Relaxed crystal structures

Cs3PtH (Pm-3m), relaxed in r2SCAN+rVV10:
{"group": "Pm-3m", "cell": {"a": 5.536}, "sites": [["Pt", "1a", 0, 0, 0], ["H", "1b", 0.5, 0.5, 0.5], ["Cs", "3c", 0, 0.5, 0.5]]}

Cs2AgH (R-3m), relaxed in r2SCAN+rVV10:
{"group": "R-3m", "cell": {"a": 4.722, "c": 24.728}, "sites": [["H", "3a", 0, 0, 0], ["Ag", "3b", 0, 0, 0.5], ["Cs", "6c", 0, 0, 0.2652]]}

Cs4BiH (Cmc21), relaxed in r2SCAN+rVV10:
{"group": "Cmc2_1", "cell": {"a": 6.363, "b": 20.717, "c": 8.267}, "sites": [["Bi", "4a", 0, 0.871, 0.454], ["H", "4a", 0, 0.4046, -0.0164], ["Cs", "4a", 0, 0.2954, 0.2127], ["Cs", "4a", 0, 0.3191, 0.7048], ["Cs", "4a", 0, 0.4747, 0.2954], ["Cs", "4a", 0, 0.9291, -0.0306]]}

Cs3RbBiH (Cmc21), relaxed in r2SCAN+rVV10:
{"group": "Cmc2_1", "cell": {"a": 6.337, "b": 20.625, "c": 8.163}, "sites": [["Bi", "4a", 0, 0.8699, 0.454], ["H", "4a", 0, 0.4149, -0.0079], ["Cs", "4a", 0, 0.2966, 0.2103], ["Cs", "4a", 0, 0.3222, 0.7141], ["Rb", "4a", 0, 0.4694, 0.3123], ["Cs", "4a", 0, 0.9321, -0.0289]]}

Cs2Rb2BiH (Cmc21), relaxed in r2SCAN+rVV10:
{"group": "Cmc2_1", "cell": {"a": 6.269, "b": 20.133, "c": 8.122}, "sites": [["Bi", "4a", 0, 0.8654, 0.454], ["H", "4a", 0, 0.3998, -0.0225], ["Rb", "4a", 0, 0.2952, 0.2082], ["Rb", "4a", 0, 0.3172, 0.7023], ["Cs", "4a", 0, 0.4737, 0.2938], ["Cs", "4a", 0, 0.9243, -0.036]]}
